Relaxed crystal structures

CaPt3Ge (P4mm), relaxed in r2SCAN:
{"group": "P4mm", "cell": {"a": 4.061, "c": 5.609}, "sites": [["Ca", "1a", 0, 0, 0], ["Pt", "1b", 0.5, 0.5, 0.1338], ["Pt", "2c", 0.5, 0, 0.4709], ["Ge", "1b", 0.5, 0.5, 0.7185]]}
